Relaxed structures from a DFT study of the aqueous cleavage of the Ge-Ge bond of Ge(GeH3)(SiH3)(OH)-GeH3 (a cluster model of SiGe) by OH⁻; 3 further explicit waters

They can include metastable forms and fragments. Learned potentials proposed many of the starting structures.

The reactants' complex (3 Ge, 17 H, 5 O and 1 Si atoms, charge -1, singlet), relaxed in B3LYP-D4 in a continuum of water:
26
pbc="F F F"
O -0.035 0.473 0.918
Ge -0.002 0.439 -0.871
Si -1.556 2.062 -1.727
Ge 2.277 0.925 -1.641
Ge -0.615 -1.81 -1.644
O -1.12 2.613 1.949
O 0.709 -2.845 2.443
O -1.609 -1.352 1.912
O 2.165 -0.511 1.9
H -0.702 1.783 1.544
H -1.693 1.916 -3.203
H -2.901 1.873 -1.119
H -1.111 3.453 -1.444
H 2.753 2.318 -1.169
H 2.377 0.892 -3.183
H 3.278 -0.117 -1.086
H -0.597 -1.904 -3.187
H 0.37 -2.869 -1.098
H -2.032 -2.209 -1.168
H -2.064 2.409 2.007
H -0.17 -2.436 2.277
H 1.328 -2.1 2.263
H -1.027 -0.625 1.5
H -2.122 -1.707 1.171
H 2.777 -0.577 1.152
H 1.321 -0.095 1.505

The products' complex (3 Ge, 17 H, 5 O and 1 Si atoms, charge -1, singlet), relaxed in B3LYP-D4 in a continuum of water:
26
pbc="F F F"
O 2.516 0.915 0.872
Ge 0.742 0.328 0.785
Si -0.286 1.048 2.844
Ge 1.106 -2.084 0.512
Ge -2.78 -1.235 -0.746
O 0.007 1.104 -0.607
O 3.483 0.144 -1.655
O -2.065 2.61 -0.128
O 0.921 0.149 -2.823
H 2.558 1.88 0.971
H 0.408 0.429 4.005
H -1.718 0.657 2.89
H -0.19 2.527 2.973
H 2.437 -2.504 1.175
H 1.164 -2.475 -0.979
H -0.03 -2.891 1.176
H -1.582 -1.714 -1.581
H -3.345 0.064 -1.348
H -3.878 -2.317 -0.761
H -2.335 -0.983 0.702
H 3.23 0.441 -0.752
H 2.622 0.107 -2.132
H -1.263 2.017 -0.312
H -2.827 2.024 -0.243
H 0.522 0.519 -1.955
H 0.585 -0.758 -2.88

An intermediate (3 Ge, 17 H, 5 O and 1 Si atoms, charge -1, singlet), relaxed in B3LYP-D4 in a continuum of water:
26
pbc="F F F"
O -0.001 2.352 -0.783
Ge 0.089 0.345 -0.488
Si -2.2 -0.04 -1.067
Ge 0.683 0.752 1.841
Ge 1.838 -0.022 -2.146
O 0.192 -1.791 -0.003
O 2.675 -2.559 0.501
O -1.394 -2.304 2.051
O -1.936 3.262 0.818
H -0.236 2.542 -1.704
H -2.36 -1.326 -1.8
H -3.042 -0.114 0.159
H -2.749 1.046 -1.925
H -0.594 0.959 2.692
H 1.477 -0.409 2.472
H 1.529 2.039 1.974
H 1.91 1.132 -3.175
H 1.612 -1.338 -2.925
H 3.227 -0.124 -1.473
H -0.096 -2.308 -0.77
H 1.735 -2.257 0.305
H 3.234 -1.908 0.051
H -0.798 -2.109 1.263
H -1.704 -1.433 2.34
H -1.21 2.939 0.207
H -1.881 2.673 1.585

An intermediate (3 Ge, 17 H, 5 O and 1 Si atoms, charge -1, singlet), relaxed in B3LYP-D4 in a continuum of water:
26
pbc="F F F"
O 0.567 0.38 -1.159
Ge 0.917 -0.423 0.448
Si 0.541 -2.791 0.314
Ge 3.077 0.509 1.101
Ge -1.847 -1.498 -2.534
O -0.374 0.17 1.6
O -2.969 -0.455 0.933
O 0.293 3.056 -0.884
O -0.057 2.894 1.823
H -0.156 -0.112 -1.648
H -0.909 -3.094 0.311
H 1.172 -3.427 1.5
H 1.18 -3.319 -0.916
H 3.359 0.181 2.579
H 4.187 -0.1 0.224
H 3.054 2.036 0.908
H -2.767 -1.162 -3.8
H -1.654 -3.041 -2.91
H -3.091 -1.778 -1.556
H -0.294 1.145 1.752
H -2.033 -0.227 1.152
H -2.919 -0.875 0.055
H 1.144 3.445 -1.136
H 0.394 2.083 -1.055
H 0.065 3.048 0.851
H -0.879 3.355 2.05
